Relaxed structures from a DFT study of Ga on Se's site in free-standing monolayer 2H-MoSe2

They can include metastable forms and reference structures, such as a clean host or a free molecule. Learned potentials proposed many of the starting structures, and made any amorphous part.

A slab (GaMo36Se71, charge -1), relaxed in HSE06:
108
Lattice="19.6876 0 0 -9.8438 17.05 0 0 0 19" pbc="T T F"
Se 3.331 1.877 7.827
Se 16.357 1.877 7.829
Se -1.65 4.787 7.829
Se 1.65 4.788 7.828
Se -8.164 16.068 7.826
Se 8.162 16.069 7.828
Se 0.001 1.894 7.95
Se 6.581 1.889 7.861
Se 9.844 1.89 7.872
Se 13.108 1.888 7.863
Se 4.925 4.738 7.869
Se 8.206 4.735 7.869
Se 11.483 4.735 7.87
Se 14.764 4.737 7.871
Se -3.285 7.596 7.863
Se 0 7.589 7.87
Se 3.285 7.597 7.862
Se 6.563 7.58 7.869
Se 9.844 7.578 7.872
Se 13.125 7.58 7.87
Se -4.918 10.421 7.872
Se -1.639 10.426 7.869
Se 1.639 10.426 7.869
Se 4.918 10.421 7.872
Se 8.201 10.418 7.869
Se 11.487 10.418 7.869
Se -6.548 13.248 7.861
Se 6.548 13.248 7.862
Se -3.275 13.259 7.869
Se 0 13.261 7.873
Se 3.275 13.259 7.869
Se 9.844 13.258 7.869
Se -4.912 16.097 7.868
Se -1.635 16.098 7.869
Se 1.636 16.098 7.87
Se 4.912 16.097 7.87
Mo 6.574 -0.001 9.517
Mo 13.113 -0.002 9.518
Mo 4.942 2.826 9.505
Mo 8.207 2.839 9.52
Mo 11.481 2.839 9.521
Mo 14.747 2.826 9.507
Mo 1.755 2.907 9.466
Mo 17.935 2.906 9.467
Mo -3.277 5.708 9.507
Mo 0 5.688 9.506
Mo 3.278 5.708 9.506
Mo 6.567 5.686 9.516
Mo 9.844 5.681 9.52
Mo 13.121 5.686 9.517
Mo -4.922 8.529 9.521
Mo -1.645 8.536 9.518
Mo 1.645 8.536 9.518
Mo 4.922 8.529 9.52
Mo 8.202 8.526 9.52
Mo 11.486 8.526 9.52
Mo -6.559 11.365 9.52
Mo -3.277 11.369 9.522
Mo 0 11.369 9.523
Mo 3.277 11.369 9.522
Mo 6.559 11.365 9.52
Mo 9.844 11.362 9.516
Mo -8.18 14.2 9.505
Mo -4.915 14.199 9.517
Mo -1.639 14.207 9.522
Mo 1.639 14.207 9.523
Mo 4.914 14.199 9.518
Mo 8.18 14.199 9.506
Mo 9.844 16.919 9.466
Mo -6.559 17.047 9.504
Mo 0 17.045 9.522
Mo 6.558 17.048 9.507
Ga 0.003 1.893 10.908
Se 4.918 4.733 11.15
Se 9.844 13.266 11.15
Se 3.288 1.893 11.162
Se 6.568 1.891 11.169
Se 9.844 1.892 11.171
Se 13.12 1.891 11.171
Se 16.402 1.895 11.163
Se -1.642 4.74 11.163
Se 1.645 4.741 11.162
Se 8.202 4.736 11.168
Se 11.485 4.736 11.169
Se 14.77 4.734 11.151
Se -3.28 7.584 11.171
Se 0 7.578 11.158
Se 3.281 7.584 11.17
Se 6.562 7.577 11.169
Se 9.844 7.578 11.168
Se 13.126 7.577 11.169
Se -4.92 10.421 11.171
Se -1.64 10.422 11.173
Se 1.639 10.421 11.173
Se 4.92 10.421 11.171
Se 8.204 10.421 11.169
Se 11.484 10.421 11.168
Se -6.557 13.259 11.169
Se -3.279 13.261 11.173
Se 0 13.261 11.173
Se 3.279 13.261 11.174
Se 6.557 13.259 11.17
Se -8.2 16.098 11.161
Se -4.922 16.103 11.156
Se -1.64 16.101 11.173
Se 1.639 16.101 11.173
Se 4.922 16.102 11.158
Se 8.201 16.097 11.162

A slab (GaMo36Se71, charge -1, net moment 2 μB), relaxed in HSE06:
108
Lattice="19.6876 0 0 -9.8438 17.05 0 0 0 19" pbc="T T F"
Se 0.008 1.897 7.769
Se 3.317 1.885 7.76
Se 6.575 1.892 7.799
Se 9.846 1.893 7.807
Se 13.118 1.891 7.798
Se 16.379 1.879 7.751
Se -1.632 4.738 7.774
Se 4.933 4.742 7.794
Se 8.213 4.737 7.807
Se 11.492 4.736 7.811
Se 14.774 4.733 7.807
Se 1.652 4.777 7.755
Se -3.278 7.574 7.811
Se -0.001 7.581 7.802
Se 3.287 7.592 7.795
Se 6.57 7.584 7.805
Se 9.852 7.581 7.815
Se 13.132 7.578 7.817
Se -4.923 10.419 7.82
Se -1.646 10.419 7.812
Se 1.635 10.422 7.803
Se 4.922 10.422 7.804
Se 8.208 10.423 7.809
Se 11.489 10.423 7.817
Se -6.565 13.265 7.813
Se -3.286 13.26 7.813
Se -0.009 13.258 7.807
Se 3.27 13.255 7.798
Se 6.555 13.254 7.796
Se 9.846 13.266 7.807
Se -8.199 16.108 7.779
Se -4.924 16.103 7.807
Se -1.644 16.099 7.806
Se 1.629 16.097 7.8
Se 4.9 16.09 7.785
Se 8.174 16.081 7.751
Mo 3.278 0.022 9.441
Mo 4.93 2.841 9.436
Mo 14.77 2.825 9.44
Mo 18.026 2.8 9.381
Mo 1.683 2.877 9.375
Mo -3.264 5.672 9.448
Mo 0.021 5.674 9.435
Mo 3.284 5.694 9.433
Mo 6.57 5.688 9.45
Mo 1.643 8.529 9.449
Mo -8.206 14.225 9.45
Mo 4.911 14.202 9.443
Mo 8.19 14.215 9.439
Mo 3.272 17.044 9.444
Mo 6.551 17.038 9.422
Mo 9.788 17.045 9.384
Mo 6.564 0.001 9.453
Mo 8.207 2.841 9.455
Mo 11.487 2.838 9.456
Mo 9.851 5.683 9.46
Mo 13.133 5.679 9.46
Mo -4.915 8.521 9.467
Mo -1.639 8.523 9.458
Mo 4.924 8.529 9.452
Mo 8.207 8.529 9.459
Mo 11.49 8.527 9.466
Mo -6.563 11.373 9.467
Mo -3.281 11.368 9.466
Mo -0.003 11.365 9.458
Mo 3.276 11.366 9.452
Mo 6.561 11.369 9.454
Mo 9.844 11.373 9.46
Mo -4.924 14.212 9.461
Mo -1.644 14.208 9.46
Mo 1.634 14.205 9.452
Mo -0.003 17.046 9.455
Se 3.257 1.915 11.084
Se 6.556 1.897 11.1
Se 9.845 1.892 11.104
Se 13.135 1.886 11.097
Se 16.439 1.866 11.081
Se -1.604 4.674 11.075
Se 1.644 4.715 11.084
Se 4.919 4.736 11.084
Se 8.204 4.736 11.104
Se 11.492 4.731 11.108
Se 14.785 4.718 11.095
Se -3.267 7.559 11.108
Se 0.007 7.562 11.093
Se 3.281 7.574 11.097
Se 6.563 7.579 11.103
Se 9.846 7.578 11.11
Se 13.132 7.571 11.113
Se -4.921 10.419 11.115
Se -1.638 10.415 11.111
Se 1.64 10.416 11.104
Se 4.92 10.422 11.102
Se 8.202 10.426 11.107
Se 11.483 10.426 11.113
Se -6.573 13.281 11.11
Se -3.285 13.265 11.112
Se -0.002 13.26 11.106
Se 3.278 13.26 11.1
Se 6.558 13.27 11.096
Se 9.836 13.282 11.096
Se -4.936 16.117 11.097
Se -1.645 16.104 11.107
Se 1.639 16.1 11.101
Se 4.919 16.1 11.085
Se 8.192 16.135 11.085
Se -8.245 16.16 11.078
Ga 0.077 1.924 11.249

A slab (GaMo36Se71, charge -1), relaxed in HSE06:
108
Lattice="19.6876 0 0 -9.8438 17.05 0 0 0 19" pbc="T T F"
Se 3.332 1.877 7.828
Se 16.357 1.877 7.829
Se -1.65 4.788 7.829
Se 1.651 4.789 7.828
Se -8.163 16.068 7.829
Se 8.164 16.068 7.829
Se 6.582 1.889 7.861
Se 9.845 1.891 7.871
Se 13.108 1.889 7.862
Se 4.926 4.738 7.87
Se 8.206 4.735 7.869
Se 11.483 4.735 7.87
Se 14.764 4.738 7.871
Se -3.285 7.597 7.862
Se 0.001 7.59 7.869
Se 3.286 7.597 7.861
Se 6.564 7.58 7.869
Se 9.845 7.578 7.873
Se 13.126 7.58 7.87
Se -4.918 10.421 7.872
Se -1.639 10.426 7.868
Se 1.64 10.427 7.868
Se 4.92 10.422 7.872
Se 8.202 10.418 7.87
Se 11.487 10.418 7.87
Se -6.548 13.248 7.862
Se 6.549 13.249 7.862
Se -3.274 13.259 7.868
Se 0.001 13.261 7.871
Se 3.276 13.259 7.869
Se 9.845 13.258 7.871
Se -4.911 16.097 7.869
Se -1.635 16.098 7.868
Se 1.636 16.098 7.869
Se 4.913 16.097 7.87
Se 0.001 1.895 7.954
Mo 6.575 -0.001 9.517
Mo 13.114 -0.001 9.518
Mo 4.943 2.826 9.506
Mo 8.208 2.84 9.52
Mo 11.482 2.84 9.52
Mo 14.747 2.826 9.507
Mo 1.757 2.909 9.466
Mo 17.933 2.908 9.467
Mo -3.276 5.709 9.507
Mo 0.001 5.689 9.506
Mo 3.278 5.709 9.506
Mo 6.568 5.686 9.516
Mo 9.845 5.682 9.52
Mo 13.121 5.686 9.517
Mo -4.921 8.53 9.521
Mo -1.644 8.536 9.517
Mo 1.646 8.536 9.517
Mo 4.923 8.53 9.52
Mo 8.202 8.526 9.52
Mo 11.487 8.526 9.521
Mo -6.558 11.365 9.52
Mo -3.276 11.369 9.521
Mo 0.001 11.369 9.521
Mo 3.278 11.369 9.521
Mo 6.559 11.365 9.52
Mo 9.845 11.362 9.517
Mo -8.179 14.199 9.507
Mo -4.914 14.199 9.517
Mo -1.638 14.208 9.521
Mo 1.64 14.207 9.521
Mo 4.915 14.199 9.518
Mo 8.18 14.199 9.507
Mo 9.845 16.918 9.467
Mo -6.557 17.047 9.506
Mo 0.001 17.045 9.521
Mo 6.559 17.047 9.507
Ga 0.002 1.896 10.904
Se 4.919 4.734 11.15
Se 3.289 1.894 11.162
Se 6.569 1.89 11.169
Se 9.844 1.892 11.17
Se 13.12 1.89 11.17
Se 16.401 1.894 11.163
Se -1.643 4.742 11.163
Se 1.645 4.743 11.162
Se 8.203 4.736 11.168
Se 11.486 4.736 11.169
Se 14.771 4.734 11.151
Se -3.279 7.585 11.17
Se 0.001 7.579 11.157
Se 3.281 7.585 11.169
Se 6.562 7.577 11.169
Se 9.845 7.578 11.168
Se 13.127 7.577 11.169
Se -4.919 10.421 11.17
Se -1.638 10.422 11.172
Se 1.64 10.422 11.172
Se 4.92 10.421 11.17
Se 8.204 10.421 11.169
Se 11.485 10.421 11.169
Se -6.555 13.259 11.17
Se -3.278 13.261 11.172
Se 0.001 13.261 11.171
Se 3.279 13.261 11.172
Se 6.557 13.259 11.17
Se 9.845 13.266 11.151
Se -8.199 16.098 11.163
Se -4.92 16.103 11.157
Se -1.639 16.101 11.172
Se 1.64 16.1 11.172
Se 4.922 16.102 11.158
Se 8.201 16.098 11.163

A slab (GaMo36Se71, charge -2, net moment 1 μB), relaxed in r2SCAN+rVV10:
108
Lattice="19.822 0 0 -9.911 17.1663 0 0 0 19" pbc="T T F"
Se 0.001 1.906 7.839
Se 3.332 1.887 7.815
Se 13.208 1.9 7.847
Se 16.495 1.888 7.814
Se -1.648 4.801 7.813
Se 1.647 4.799 7.816
Se 14.87 4.766 7.847
Se -3.302 7.639 7.848
Se 0 7.645 7.842
Se 3.302 7.637 7.849
Se 6.599 13.347 7.848
Se 9.912 13.356 7.849
Se -8.229 16.201 7.818
Se -4.942 16.205 7.845
Se 4.943 16.204 7.842
Se 8.229 16.198 7.814
Se 6.615 1.9 7.851
Se 9.911 1.903 7.857
Se 4.951 4.765 7.85
Se 8.258 4.764 7.858
Se 11.563 4.765 7.856
Se 6.605 7.629 7.858
Se 9.911 7.629 7.86
Se 13.217 7.63 7.856
Se -4.953 10.493 7.858
Se -1.65 10.497 7.853
Se 1.651 10.497 7.853
Se 4.953 10.491 7.857
Se 8.258 10.492 7.857
Se 11.565 10.493 7.858
Se -6.598 13.349 7.851
Se -3.297 13.35 7.855
Se 3.298 13.349 7.852
Se 0 13.351 7.855
Se -1.647 16.208 7.854
Se 1.646 16.207 7.853
Mo 1.685 2.875 9.442
Mo 18.143 2.881 9.441
Mo 9.907 17.13 9.442
Mo 4.958 2.848 9.496
Mo 14.866 2.849 9.491
Mo 8.26 2.855 9.513
Mo 11.564 2.855 9.511
Mo -3.294 5.729 9.492
Mo -0.002 5.737 9.49
Mo 3.294 5.728 9.494
Mo 6.604 5.719 9.509
Mo 9.911 5.719 9.514
Mo 13.218 5.72 9.507
Mo -4.951 8.585 9.511
Mo -1.649 8.593 9.505
Mo 1.65 8.592 9.506
Mo 4.951 8.585 9.512
Mo 8.257 8.584 9.514
Mo 11.565 8.584 9.514
Mo -6.603 11.447 9.513
Mo -3.299 11.446 9.513
Mo 0 11.447 9.512
Mo 3.3 11.446 9.512
Mo 6.603 11.446 9.512
Mo 9.911 11.448 9.509
Mo -8.247 14.31 9.495
Mo -4.946 14.302 9.508
Mo -1.648 14.303 9.513
Mo 1.649 14.303 9.511
Mo 4.946 14.302 9.505
Mo 8.248 14.309 9.494
Mo -6.594 17.161 9.493
Mo -3.296 17.159 9.508
Mo 0 17.161 9.513
Mo 3.297 17.159 9.505
Mo 6.596 17.157 9.489
Se 3.265 1.905 11.147
Se 16.559 1.905 11.14
Se -1.63 4.737 11.143
Se 1.628 4.735 11.141
Se 14.884 4.758 11.147
Se 8.274 16.246 11.144
Se -8.278 16.25 11.143
Ga 0.002 1.906 11.187
Se 6.598 1.901 11.164
Se 9.913 1.903 11.168
Se 13.227 1.901 11.161
Se 4.938 4.758 11.151
Se 8.254 4.765 11.167
Se 11.569 4.764 11.166
Se -3.293 7.622 11.161
Se 0 7.627 11.157
Se 3.293 7.622 11.162
Se 6.602 7.626 11.167
Se 9.911 7.629 11.168
Se 13.221 7.626 11.166
Se -4.952 10.491 11.169
Se -1.649 10.491 11.168
Se 1.651 10.491 11.168
Se 4.953 10.492 11.168
Se 8.259 10.497 11.167
Se 11.563 10.497 11.167
Se -6.608 13.364 11.164
Se -3.301 13.352 11.169
Se 0.001 13.351 11.17
Se 3.303 13.352 11.168
Se 6.608 13.363 11.162
Se 9.911 13.372 11.151
Se -4.958 16.214 11.16
Se -1.651 16.21 11.169
Se 1.653 16.21 11.168
Se 4.958 16.213 11.156

A slab (GaMo36Se71, charge -2, net moment 1 μB), relaxed in r2SCAN+rVV10:
108
Lattice="19.822 0 0 -9.911 17.1663 0 0 0 19" pbc="T T F"
Se -0.001 1.906 7.838
Se 3.33 1.886 7.816
Se 16.49 1.886 7.816
Se -1.649 4.801 7.816
Se 1.647 4.801 7.816
Se -0.001 7.646 7.848
Se -8.229 16.198 7.816
Se -4.941 16.202 7.848
Se 4.939 16.203 7.848
Se 8.227 16.198 7.816
Se 6.615 1.899 7.854
Se 9.91 1.902 7.865
Se 13.205 1.899 7.854
Se 4.951 4.765 7.853
Se 8.258 4.764 7.865
Se 11.563 4.764 7.865
Se 14.869 4.765 7.853
Se -3.303 7.639 7.854
Se 3.301 7.639 7.854
Se 6.604 7.629 7.865
Se 9.91 7.628 7.869
Se 13.217 7.629 7.865
Se -4.953 10.491 7.865
Se -1.651 10.497 7.861
Se 1.649 10.497 7.861
Se 4.951 10.491 7.865
Se 8.256 10.491 7.865
Se 11.565 10.491 7.865
Se -6.598 13.346 7.854
Se -3.297 13.348 7.861
Se 3.295 13.348 7.861
Se 6.596 13.346 7.854
Se -0.001 13.35 7.863
Se 9.91 13.354 7.853
Se -1.647 16.206 7.861
Se 1.645 16.206 7.861
Mo 1.682 2.878 9.44
Mo 18.139 2.878 9.44
Mo 9.91 17.129 9.44
Mo 4.956 2.847 9.497
Mo 14.865 2.847 9.497
Mo 8.258 2.854 9.519
Mo 11.563 2.854 9.519
Mo -3.294 5.728 9.497
Mo -0.001 5.736 9.492
Mo 3.292 5.728 9.497
Mo 6.602 5.719 9.515
Mo 9.91 5.718 9.522
Mo 13.218 5.719 9.515
Mo -4.951 8.584 9.519
Mo -1.65 8.592 9.512
Mo 1.649 8.592 9.512
Mo 4.949 8.585 9.519
Mo 8.256 8.583 9.522
Mo 11.565 8.584 9.522
Mo -6.603 11.446 9.519
Mo -3.3 11.446 9.521
Mo -0.001 11.447 9.521
Mo 3.298 11.446 9.521
Mo 6.602 11.446 9.519
Mo 9.91 11.448 9.515
Mo -8.248 14.309 9.497
Mo -4.946 14.301 9.512
Mo -1.649 14.302 9.521
Mo 1.648 14.302 9.521
Mo 4.945 14.301 9.512
Mo 8.247 14.31 9.497
Mo -6.595 17.158 9.492
Mo -3.297 17.158 9.512
Mo -0.001 17.16 9.521
Mo 3.295 17.158 9.512
Mo 6.594 17.158 9.492
Se 3.261 1.903 11.144
Se 16.559 1.903 11.144
Se -1.629 4.732 11.144
Se 1.627 4.732 11.144
Se -8.278 16.249 11.144
Se 8.277 16.249 11.144
Ga -0.001 1.906 11.184
Se 6.594 1.901 11.168
Se 9.91 1.903 11.176
Se 13.227 1.901 11.168
Se 4.935 4.756 11.154
Se 8.252 4.763 11.174
Se 11.569 4.763 11.174
Se 14.886 4.756 11.154
Se -3.293 7.62 11.168
Se -0.001 7.624 11.162
Se 3.292 7.62 11.168
Se 6.6 7.624 11.174
Se 9.91 7.628 11.176
Se 13.221 7.624 11.174
Se -4.953 10.491 11.176
Se -1.651 10.489 11.176
Se 1.649 10.489 11.176
Se 4.952 10.491 11.176
Se 8.258 10.497 11.173
Se 11.562 10.497 11.174
Se -6.61 13.364 11.168
Se -3.304 13.352 11.176
Se -0.001 13.35 11.179
Se 3.302 13.352 11.176
Se 6.608 13.365 11.168
Se 9.91 13.374 11.154
Se -4.96 16.214 11.162
Se -1.654 16.21 11.176
Se 1.652 16.21 11.176
Se 4.959 16.214 11.162

A slab (GaMo36Se71, charge -2, net moment 3 μB), relaxed in r2SCAN+rVV10:
108
Lattice="19.822 0 0 -9.911 17.1663 0 0 0 19" pbc="T T F"
Se 0.011 1.9 7.777
Se 3.309 1.905 7.791
Se 6.608 1.908 7.827
Se 9.916 1.909 7.838
Se 13.22 1.907 7.825
Se 16.522 1.896 7.781
Se -1.643 4.788 7.769
Se 1.664 4.812 7.761
Se 4.961 4.77 7.817
Se 8.265 4.766 7.834
Se 11.573 4.764 7.837
Se 14.882 4.762 7.826
Se -3.299 7.632 7.821
Se 3.312 7.645 7.812
Se 6.612 7.628 7.828
Se 9.92 7.625 7.835
Se 13.223 7.625 7.834
Se 0.005 7.651 7.806
Se -4.952 10.49 7.832
Se -1.653 10.501 7.824
Se 1.652 10.503 7.82
Se 4.957 10.492 7.822
Se 8.262 10.486 7.826
Se 11.57 10.485 7.829
Se -6.602 13.349 7.822
Se 6.6 13.339 7.811
Se 9.915 13.344 7.813
Se -3.303 13.356 7.829
Se -0.002 13.359 7.829
Se 3.298 13.353 7.821
Se -8.243 16.201 7.781
Se -4.957 16.218 7.824
Se -1.654 16.217 7.833
Se 1.648 16.215 7.829
Se 4.948 16.207 7.813
Se 8.231 16.181 7.761
Mo -1.62 2.872 9.398
Mo 1.638 2.922 9.4
Mo 0.019 5.728 9.443
Mo 6.627 17.146 9.448
Mo 9.875 17.13 9.396
Mo 3.285 0.003 9.46
Mo 6.602 0.003 9.482
Mo 9.911 0 9.488
Mo 13.218 0 9.477
Mo 14.89 2.846 9.467
Mo 4.946 2.862 9.466
Mo 8.257 2.859 9.489
Mo 11.576 2.857 9.489
Mo -3.276 5.716 9.464
Mo 3.299 5.732 9.456
Mo 6.607 5.721 9.48
Mo 9.918 5.718 9.49
Mo 13.231 5.716 9.486
Mo -4.945 8.579 9.484
Mo -1.646 8.59 9.472
Mo 1.658 8.593 9.467
Mo 4.956 8.587 9.477
Mo 8.264 8.581 9.484
Mo 11.571 8.581 9.487
Mo -6.605 11.446 9.484
Mo -3.301 11.448 9.484
Mo 0 11.45 9.479
Mo 3.305 11.447 9.477
Mo 6.608 11.444 9.476
Mo 9.915 11.442 9.476
Mo -8.259 14.311 9.46
Mo -4.957 14.312 9.479
Mo -1.654 14.309 9.486
Mo 1.652 14.309 9.481
Mo 4.957 14.299 9.469
Mo 8.25 14.304 9.454
Se 3.24 1.927 11.099
Se 6.587 1.91 11.135
Se 9.916 1.908 11.141
Se 13.242 1.904 11.134
Se 16.596 1.894 11.096
Se -1.599 4.733 11.103
Se 1.633 4.762 11.112
Se 4.94 4.768 11.12
Se 8.256 4.768 11.14
Se 11.577 4.764 11.141
Se 14.901 4.754 11.123
Se -3.284 7.616 11.128
Se 0.008 7.625 11.113
Se 3.3 7.628 11.123
Se 6.605 7.628 11.134
Se 9.917 7.629 11.14
Se 13.227 7.624 11.14
Se -4.951 10.491 11.137
Se -1.649 10.491 11.134
Se 1.654 10.491 11.129
Se 4.957 10.493 11.132
Se 8.261 10.494 11.132
Se 11.565 10.493 11.137
Se -6.617 13.366 11.13
Se -3.309 13.357 11.138
Se 0.002 13.354 11.136
Se 3.308 13.355 11.131
Se 6.612 13.357 11.124
Se 9.909 13.362 11.114
Se -8.3 16.243 11.105
Se -4.977 16.226 11.126
Se -1.659 16.218 11.14
Se 1.658 16.214 11.137
Se 4.973 16.214 11.115
Se 8.271 16.227 11.112
Ga 0.062 1.848 11.239

A slab (GaMo36Se71, charge -2, net moment 1 μB), relaxed in HSE06:
108
Lattice="19.6876 0 0 -9.8438 17.05 0 0 0 19" pbc="T T F"
Se 0 1.894 7.84
Se 3.313 1.873 7.814
Se 16.376 1.873 7.816
Se -1.638 4.774 7.815
Se 1.638 4.773 7.815
Se -8.169 16.087 7.815
Se 8.169 16.086 7.815
Se 6.573 1.887 7.855
Se 9.844 1.89 7.866
Se 13.116 1.887 7.855
Se 4.92 4.734 7.854
Se 8.203 4.733 7.865
Se 11.485 4.733 7.866
Se 14.769 4.734 7.855
Se -3.28 7.59 7.855
Se 0 7.594 7.851
Se 3.28 7.59 7.855
Se 6.56 7.579 7.865
Se 9.844 7.578 7.869
Se 13.128 7.579 7.866
Se -4.918 10.422 7.866
Se -1.639 10.427 7.863
Se 1.639 10.427 7.863
Se 4.918 10.422 7.866
Se 8.201 10.421 7.865
Se 11.487 10.421 7.865
Se -6.551 13.256 7.855
Se -3.273 13.259 7.863
Se 0 13.261 7.866
Se 3.274 13.259 7.863
Se 6.551 13.256 7.855
Se 9.844 13.264 7.855
Se -4.908 16.094 7.851
Se -1.635 16.097 7.863
Se 1.635 16.097 7.863
Se 4.908 16.094 7.852
Mo 1.679 2.862 9.431
Mo 18.01 2.864 9.431
Mo 9.843 17.006 9.431
Mo 4.926 2.829 9.49
Mo 8.204 2.836 9.513
Mo 11.485 2.836 9.513
Mo 14.763 2.829 9.491
Mo -3.272 5.693 9.491
Mo 0 5.696 9.486
Mo 3.272 5.692 9.49
Mo 6.56 5.682 9.508
Mo 9.844 5.68 9.515
Mo 13.128 5.682 9.508
Mo -4.917 8.527 9.513
Mo -1.639 8.535 9.507
Mo 1.64 8.535 9.507
Mo 4.918 8.527 9.513
Mo 8.201 8.526 9.515
Mo 11.487 8.526 9.515
Mo -6.558 11.369 9.513
Mo -3.277 11.369 9.515
Mo 0 11.37 9.516
Mo 3.277 11.369 9.515
Mo 6.558 11.369 9.513
Mo 9.844 11.37 9.508
Mo -8.19 14.212 9.49
Mo -4.913 14.204 9.507
Mo -1.637 14.206 9.516
Mo 1.638 14.206 9.516
Mo 4.913 14.204 9.507
Mo 8.191 14.211 9.491
Mo -6.552 17.044 9.486
Mo -3.273 17.044 9.507
Mo 0 17.045 9.515
Mo 3.273 17.044 9.507
Mo 6.552 17.043 9.487
Se 3.244 1.894 11.132
Se 16.445 1.894 11.132
Se -1.621 4.704 11.132
Se 1.621 4.703 11.131
Se 4.903 4.725 11.139
Se 14.785 4.725 11.139
Se 0 7.571 11.148
Se 9.844 13.283 11.139
Se -8.222 16.137 11.131
Se -4.928 16.106 11.148
Se 4.928 16.106 11.148
Se 8.221 16.135 11.132
Ga 0.002 1.893 11.186
Se 6.551 1.89 11.155
Se 9.844 1.892 11.163
Se 13.137 1.89 11.156
Se 8.197 4.733 11.16
Se 11.491 4.733 11.16
Se -3.271 7.57 11.155
Se 3.272 7.569 11.155
Se 6.557 7.574 11.16
Se 9.844 7.578 11.162
Se 13.131 7.574 11.16
Se -4.919 10.421 11.163
Se -1.639 10.419 11.164
Se 1.639 10.419 11.164
Se 4.92 10.421 11.163
Se 8.204 10.426 11.16
Se 11.484 10.426 11.16
Se -6.565 13.274 11.155
Se -3.281 13.263 11.164
Se 0 13.261 11.167
Se 3.281 13.263 11.164
Se 6.565 13.273 11.155
Se -1.642 16.102 11.164
Se 1.642 16.101 11.164

A slab (GaMo36Se71, charge +1, net moment 2 μB), relaxed in HSE06:
108
Lattice="19.6876 0 0 -9.8438 17.05 0 0 0 19" pbc="T T F"
Se 0.001 1.903 7.614
Se 3.31 1.896 7.633
Se 16.379 1.895 7.632
Se 6.576 1.892 7.693
Se 9.844 1.892 7.704
Se 13.113 1.891 7.693
Se -1.65 4.742 7.656
Se 1.651 4.741 7.658
Se 4.929 4.74 7.702
Se 8.207 4.739 7.708
Se 11.481 4.739 7.707
Se 14.759 4.739 7.7
Se -3.289 7.571 7.712
Se 0 7.568 7.712
Se 3.289 7.571 7.714
Se 6.567 7.581 7.717
Se 9.844 7.582 7.72
Se 13.121 7.581 7.716
Se -4.929 10.417 7.722
Se -1.644 10.411 7.715
Se 1.644 10.411 7.716
Se 4.929 10.416 7.723
Se 8.207 10.421 7.725
Se 11.481 10.421 7.724
Se -6.576 13.261 7.717
Se -3.286 13.252 7.711
Se 0 13.25 7.712
Se 3.286 13.252 7.712
Se 6.575 13.26 7.717
Se 9.844 13.263 7.722
Se -8.236 16.103 7.68
Se -4.925 16.095 7.698
Se -1.639 16.094 7.701
Se 1.64 16.094 7.702
Se 4.925 16.095 7.699
Se 8.234 16.101 7.678
Mo 3.251 0.022 9.32
Mo 6.56 0.001 9.345
Mo 13.127 0.001 9.346
Mo 16.437 0.022 9.32
Mo -0.003 0.076 9.3
Mo 1.658 2.803 9.255
Mo 4.92 2.831 9.334
Mo 14.769 2.831 9.333
Mo 18.031 2.804 9.253
Mo 0 5.639 9.334
Mo 3.276 5.661 9.349
Mo 16.412 5.662 9.347
Mo 8.203 2.84 9.354
Mo 11.486 2.84 9.354
Mo 6.566 5.681 9.361
Mo 9.844 5.682 9.364
Mo 13.122 5.68 9.359
Mo -1.644 8.51 9.362
Mo 1.644 8.509 9.362
Mo 4.924 8.516 9.371
Mo 8.204 8.525 9.374
Mo 11.484 8.525 9.373
Mo 14.764 8.517 9.369
Mo -3.284 11.361 9.367
Mo 0 11.355 9.365
Mo 3.283 11.361 9.368
Mo 6.569 11.37 9.374
Mo 9.844 11.371 9.377
Mo 13.118 11.371 9.374
Mo -8.214 14.23 9.366
Mo -4.93 14.208 9.358
Mo -1.644 14.204 9.358
Mo 1.644 14.204 9.358
Mo 4.93 14.208 9.358
Mo 8.213 14.229 9.366
Mo 0 17.045 9.353
Se 3.255 1.888 10.976
Se 6.556 1.89 10.997
Se 9.845 1.89 11.003
Se 13.133 1.891 10.997
Se 16.435 1.889 10.976
Se -1.616 4.669 10.984
Se 1.615 4.67 10.986
Se 4.923 4.72 10.997
Se 8.204 4.729 11.012
Se 11.485 4.729 11.011
Se 14.766 4.72 10.995
Se -0.001 7.542 10.996
Se -3.278 7.553 11.01
Se 3.278 7.553 11.011
Se 6.563 7.569 11.021
Se 9.844 7.573 11.021
Se 13.125 7.569 11.019
Se -4.923 10.416 11.019
Se -1.641 10.406 11.015
Se 1.64 10.406 11.015
Se 4.923 10.416 11.02
Se 8.204 10.42 11.028
Se 11.484 10.42 11.027
Se -6.569 13.277 11.017
Se -3.286 13.263 11.011
Se 0 13.258 11.009
Se 3.285 13.263 11.012
Se 6.569 13.276 11.017
Se 9.844 13.274 11.023
Se -4.945 16.118 10.984
Se -1.646 16.103 11.002
Se 1.646 16.103 11.003
Se 4.945 16.118 10.984
Se -8.229 16.174 10.982
Se 8.227 16.173 10.983
Ga 0.002 2.192 11.386
